Relaxed structures from a DFT study of these cases:
- the sublimation Cu2(C10H22N3)2(s) → Cu2(C10H22N3)2(g) (C10H22N3 has SMILES CC(C)N=C([N-]C(C)C)NC(C)C); molecular crystal, 2 formula units per primitive cell
- the sublimation 1/2 Cu2(C10H22N3)2(s) → CuC10H22N3(g) (C10H22N3 has SMILES CC(C)N=C([N-]C(C)C)NC(C)C); molecular crystal, 2 formula units per primitive cell
- solid Cu2(C10H22N3)2 (C10H22N3 has SMILES CC(C)N=C([N-]C(C)C)NC(C)C); molecular crystal, 2 formula units per primitive cell
- gaseous Cu2(C10H22N3)2 (C10H22N3 has SMILES CC(C)N=C([N-]C(C)C)NC(C)C); 2 formula units per primitive cell
- gaseous CuC10H22N3, the monomer of Cu2(C10H22N3)2 (C10H22N3 has SMILES CC(C)N=C([N-]C(C)C)NC(C)C); 2 formula units per primitive cell

They can include metastable forms, forms that only their symmetry keeps from distorting, and reference structures, such as a clean host or a free molecule. Many lattices were held, and may come from another functional.

The crystal (Cu2(C10H22N3)2), relaxed in rev-vdW-DF2 with the lattice free:
{"group": "C2/c", "cell": {"a": 23.865, "b": 5.857, "c": 21.236, "beta": 122.86}, "sites": [["C", "8f", 0.0033, 0.3984, 0.8773], ["C", "8f", 0.0131, 0.3634, 0.1073], ["C", "8f", 0.0442, 0.2716, 0.4677], ["C", "8f", 0.0899, 0.1573, 0.2227], ["C", "8f", 0.1349, 0.036, 0.1456], ["C", "8f", 0.1619, 0.2047, 0.8868], ["C", "8f", 0.1651, 0.1642, 0.1083], ["C", "8f", 0.1685, 0.1968, 0.6749], ["C", "8f", 0.1706, 0.0084, 0.8453], ["C", "8f", 0.2195, 0.1699, 0.4008], ["Cu", "8f", 0.0425, 0.1493, 0.3164], ["H", "8f", 0.0132, 0.2768, 0.922], ["H", "8f", 0.0332, 0.0986, 0.4785], ["H", "8f", 0.0378, 0.3304, 0.6767], ["H", "8f", 0.048, 0.4066, 0.8744], ["H", "8f", 0.054, 0.3842, 0.5142], ["H", "8f", 0.0579, 0.3781, 0.1049], ["H", "8f", 0.0813, 0.0084, 0.1045], ["H", "8f", 0.0902, 0.261, 0.467], ["H", "8f", 0.1288, 0.3377, 0.8473], ["H", "8f", 0.1398, 0.1411, 0.9176], ["H", "8f", 0.1407, 0.3304, 0.0862], ["H", "8f", 0.1452, 0.2967, 0.6987], ["H", "8f", 0.1601, 0.064, 0.0615], ["H", "8f", 0.1659, 0.2982, 0.6297], ["H", "8f", 0.1866, 0.1692, 0.2538], ["H", "8f", 0.1918, 0.0833, 0.8148], ["H", "8f", 0.1994, 0.2427, 0.4326], ["H", "8f", 0.2106, 0.2832, 0.9275], ["H", "8f", 0.2188, 0.1949, 0.1489], ["H", "8f", 0.2217, 0.1714, 0.7191], ["H", "8f", 0.2265, 0.3123, 0.3719], ["H", "8f", 0.2314, 0.4068, 0.559], ["N", "8f", 0.0265, 0.2072, 0.1683], ["N", "8f", 0.1057, 0.0967, 0.2916], ["N", "8f", 0.1396, 0.174, 0.2068]]}

A free molecule (20 C, 2 Cu, 44 H and 6 N atoms), relaxed in rev-vdW-DF2:
72
pbc="F F F"
H -3.578 -2.109 1.472
H 3.422 2.371 -1.442
H -0.566 -3.045 2.444
H -1.844 -4.263 2.157
H -1.139 -4.072 3.785
H -4.54 -2.357 4.029
H -3.582 -3.73 4.65
H -4.246 -3.789 3.002
H 3.854 3.513 -3.899
H 4.524 2.143 -4.828
H 5.058 2.421 -3.156
H 2.683 -0.524 -2.845
H 3.723 -0.283 -4.274
H 4.388 -0.027 -2.639
H -2.509 2.115 2.055
H -0.812 2.493 2.449
H -2.065 2.582 3.725
H -0.219 -0.637 4.506
H -0.724 0.942 5.18
H 0.534 0.862 3.914
H -0.561 -3.285 -1.235
H -1.26 -2.211 -2.474
H -1.978 -3.824 -2.188
H -4.267 -2.773 -1.778
H -4.456 -1.497 -0.54
H -3.58 -1.142 -2.043
H 3.512 3.088 0.719
H 4.651 2.126 1.705
H 2.926 2.244 2.167
H 3.249 -1.246 0.726
H 2.774 -0.342 2.187
H 4.496 -0.422 1.711
H -0.824 3.505 -1.424
H -2.014 2.271 -1.914
H -1.608 3.612 -3.029
H 0.22 0.636 -4.506
H -1.391 0.582 -3.751
H -0.975 1.922 -4.858
H -2.115 -1.819 4.002
H 2.215 1.65 -4.021
H -2.428 0.124 3.527
H -2.64 -3.139 0.098
H 3.998 0.849 -0.356
H 0.723 2.75 -3.204
C -1.889 -0.998 1.32
C 1.654 1.395 -1.275
N -2.884 -1.649 2.058
N 2.629 2.078 -2.01
N -1.048 -0.16 1.953
N -1.78 -1.207 -0.005
N 1.912 0.985 -0.021
N 0.456 1.159 -1.84
Cu 0.475 0.436 1.045
Cu -0.711 -0.038 -1
C -1.454 -3.527 2.881
C -3.798 -3.123 3.759
C 4.187 2.466 -3.833
C 3.49 0.096 -3.266
C -1.735 2.025 2.832
C -0.415 0.419 4.261
C -1.504 -2.958 -1.699
C -3.767 -1.922 -1.287
C 3.621 2.168 1.315
C 3.466 -0.35 1.327
C -1.197 2.918 -2.277
C -0.58 1.258 -4.073
C -2.522 -2.484 3.223
C 3.066 1.566 -3.326
C -1.477 0.551 3.168
C -2.438 -2.349 -0.651
C 3.286 0.918 0.491
C -0.073 2.062 -2.874

A free molecule (20 C, 2 Cu, 44 H and 6 N atoms), relaxed in rev-vdW-DF2:
72
pbc="F F F"
H -3.738 -1.785 1.509
H 3.606 2.077 -1.456
H -0.829 -3.127 2.271
H -2.256 -4.165 1.985
H -1.459 -4.16 3.581
H -4.612 -2.073 4.101
H -3.803 -3.589 4.589
H -4.544 -3.461 2.978
H 4.056 3.304 -3.876
H 4.555 1.924 -4.894
H 5.173 2.067 -3.234
H 2.534 -0.649 -2.963
H 3.535 -0.437 -4.424
H 4.287 -0.331 -2.809
H -2.168 2.24 2.287
H -0.425 2.403 2.62
H -1.607 2.549 3.958
H -0.108 -0.897 4.462
H -0.401 0.683 5.25
H 0.786 0.543 3.922
H -1.615 -1.903 -2.542
H -2.509 -3.435 -2.316
H -0.998 -3.129 -1.405
H -4.636 -2.149 -1.733
H -4.616 -0.94 -0.416
H -3.766 -0.598 -1.937
H 4.907 1.547 1.623
H 3.22 1.807 2.159
H 3.835 2.668 0.733
H 3.141 -1.615 0.536
H 2.811 -0.746 2.057
H 4.499 -0.97 1.509
H -0.488 3.64 -1.209
H -1.82 2.566 -1.71
H -1.314 3.915 -2.773
H 0.13 0.848 -4.471
H -1.448 0.922 -3.654
H -0.932 2.268 -4.709
H -2.144 -1.827 3.977
H 2.238 1.618 -4.015
H -2.254 0.165 3.636
H -2.987 -2.825 0.036
H 4.06 0.451 -0.471
H 0.904 2.824 -3.089
C -1.938 -0.868 1.343
C 1.753 1.278 -1.268
N -2.973 -1.444 2.088
N 2.767 1.899 -2.005
N -0.981 -0.172 1.983
N -1.906 -1.006 0.005
N 2.011 0.773 -0.048
N 0.518 1.198 -1.795
Cu 0.562 0.31 1.043
Cu -0.743 0.09 -0.97
C -1.747 -3.527 2.727
C -3.983 -2.903 3.748
C 4.287 2.229 -3.872
C 3.381 -0.089 -3.39
C -1.378 2.017 3.02
C -0.192 0.187 4.289
C -1.913 -2.664 -1.801
C -4.016 -1.397 -1.219
C 3.874 1.71 1.277
C 3.468 -0.778 1.171
C -0.952 3.143 -2.075
C -0.582 1.526 -3.975
C -2.663 -2.388 3.184
C 3.102 1.416 -3.362
C -1.276 0.504 3.257
C -2.723 -2.018 -0.675
C 3.388 0.545 0.405
C 0.051 2.207 -2.76

A free molecule (10 C, 1 Cu, 22 H and 3 N atoms), relaxed in rev-vdW-DF2:
36
pbc="F F F"
H -0.174 0.187 1.724
H -2.751 -1.645 -1.616
H -2.04 -1.51 -3.247
H -3.471 -0.527 -2.812
H -0.638 1.978 -2.714
H -0.777 0.656 -3.895
H -2.223 1.61 -3.458
H -1.932 2.384 1.849
H -0.786 3.723 1.553
H -0.329 2.39 2.636
H 1.593 1.657 -0.561
H 1.283 3.314 0.025
H 1.791 2.046 1.173
H -0.252 -1.969 2.659
H 1.28 -2.505 3.406
H 0.543 -3.445 2.074
H 3.459 -1.662 0.431
H 2.745 -3.27 0.724
H 3.465 -2.355 2.081
H -2.091 0.683 -1.111
H -0.862 2.133 -0.377
H 1.704 -0.605 1.822
Cu 0.715 -2.082 -1.753
N -0.338 -0.423 -1.466
C -0.007 -0.498 -0.164
N -0.453 0.432 0.774
N 0.785 -1.531 0.162
C -2.524 -0.944 -2.433
C -1.294 1.167 -3.066
C -0.871 2.638 1.707
C 1.184 2.246 0.274
C 0.728 -2.428 2.456
C 2.883 -2.263 1.151
C -1.582 0.164 -1.946
C -0.282 1.879 0.523
C 1.518 -1.624 1.413

A free molecule (10 C, 1 Cu, 22 H and 3 N atoms), relaxed in rev-vdW-DF2:
36
pbc="F F F"
H -0.366 0.08 -1.705
H -2.427 1.61 2.141
H -1.561 1.177 3.64
H -3.113 0.379 3.243
H -0.545 -2.284 2.453
H -0.447 -1.153 3.822
H -2.008 -1.921 3.416
H -2.309 -1.926 -1.956
H -1.274 -3.383 -1.951
H -0.782 -1.952 -2.883
H 1.472 -1.99 -1.596
H 1.456 -1.84 0.186
H 0.945 -3.365 -0.588
H 1.19 2.857 -3.167
H 0.691 3.664 -1.651
H -0.314 2.369 -2.335
H 3.533 1.393 -0.581
H 2.976 3.087 -0.579
H 3.461 2.311 -2.115
H -2.036 -0.654 1.232
H -1.04 -2.085 0.174
H 1.551 0.72 -1.904
Cu 1.053 1.775 1.919
N -0.162 0.251 1.536
C 0.048 0.477 0.227
N -0.572 -0.275 -0.77
N 0.897 1.48 -0.047
C -2.178 0.778 2.817
C -1.088 -1.491 2.991
C -1.268 -2.283 -1.95
C 0.925 -2.268 -0.679
C 0.726 2.699 -2.181
C 2.962 2.143 -1.148
C -1.397 -0.309 2.068
C -0.515 -1.752 -0.735
C 1.517 1.682 -1.345
